Relaxed structures: amorphous Zr64La36 oxide

A learned potential made each cell by melting and quenching, and DFT then relaxed it at 0 K.

A cell of the glass, with its volume free (La12O62Zr22), relaxed in r2SCAN+rVV10:
96
Lattice="11.0377 0 0 0 11.0377 0 0 0 11.0377" pbc="T T T"
Zr 0.927 5.584 0.023
O 1.198 10.333 0.036
La 1.116 2.058 0.102
O 5.26 4.787 0.061
Zr 3.184 10.041 0.324
Zr 4.731 1.664 0.352
O 3.332 3.101 0.396
O 6.845 8.373 0.439
O 7.82 10.636 0.43
O 7.849 5.838 0.633
O 6.727 2.014 0.743
Zr 8.966 1.278 0.864
O 5.216 10.521 1.135
O 10.504 6.748 1.158
Zr 0.338 8.612 1.187
O 2.911 0.76 1.294
O 0.086 4.221 1.37
O 2.468 5.476 1.424
O 10.829 1.264 1.831
Zr 4.313 4.433 1.836
O 4.83 6.66 1.796
Zr 9.2 5.15 1.895
O 8.637 3.202 1.99
O 2.423 8.969 2
Zr 6.824 10.071 2.23
O 4.807 2.476 2.507
O 8.102 0.653 2.711
Zr 3.024 7.112 2.694
O 6.314 4.536 2.805
Zr 6.868 2.574 2.872
O 10.772 9.37 2.929
La 1.512 0.042 3.231
O 6.545 8.571 3.513
La 1.084 4.197 3.603
O 5.774 0.054 3.738
O 3.592 5.137 3.716
O 1.299 6.664 3.714
O 9.099 5.731 3.767
La 6.094 6.321 4.246
O 2.1 2.252 4.289
O 4.086 7.819 4.3
La 9.299 0.691 4.696
O 7.417 2.535 4.789
La 10.256 7.807 4.833
O 10.589 2.841 4.94
O 3.354 10.458 4.903
La 4.259 1.748 4.965
Zr 5.246 9.554 4.966
O 0.615 0.201 5.393
O 8.786 9.586 5.476
La 2.621 6.594 5.845
La 8.775 4.199 5.898
O 1.134 8.555 5.875
O 6.407 8.443 6.225
O 10.739 5.812 6.277
O 7.422 6.001 6.291
Zr 0.988 2.076 6.365
O 5.896 0.018 6.47
O 4.725 5.82 6.51
Zr 2.164 10.121 6.598
O 4.992 2.895 6.795
O 1.934 3.953 6.757
O 8.496 0.835 6.918
O 2.689 1.114 6.885
O 3.637 8.543 7.14
Zr 7.752 9.868 7.202
Zr 6.074 6.877 7.549
O 10.48 3.209 7.599
Zr 6.319 1.702 7.678
Zr 0.419 4.99 7.95
O 0.175 0.764 7.996
O 7.796 3.081 8.011
O 2.033 6.292 8.159
O 9.464 9.202 8.241
La 3.805 4.127 8.451
Zr 9.42 1.741 8.57
O 1.812 9.563 8.63
O 6.761 8.674 8.749
O 7.228 0.276 8.969
Zr 2.975 7.847 8.977
O 4.523 6.453 9.117
O 7.001 6.061 9.209
Zr 10.975 10.091 9.29
O 5.374 2.503 9.411
O 10.48 5.842 9.517
O 1.474 4.093 9.725
O 4.351 0.123 10.002
La 8.774 7.437 10.01
O 10.083 0.607 10.215
La 7.268 3.914 10.234
Zr 6.241 10.018 10.236
O 9.275 2.795 10.406
O 4.362 8.545 10.48
O 1.693 7.534 10.745
Zr 5.631 6.799 10.947
O 10.071 9.078 10.853
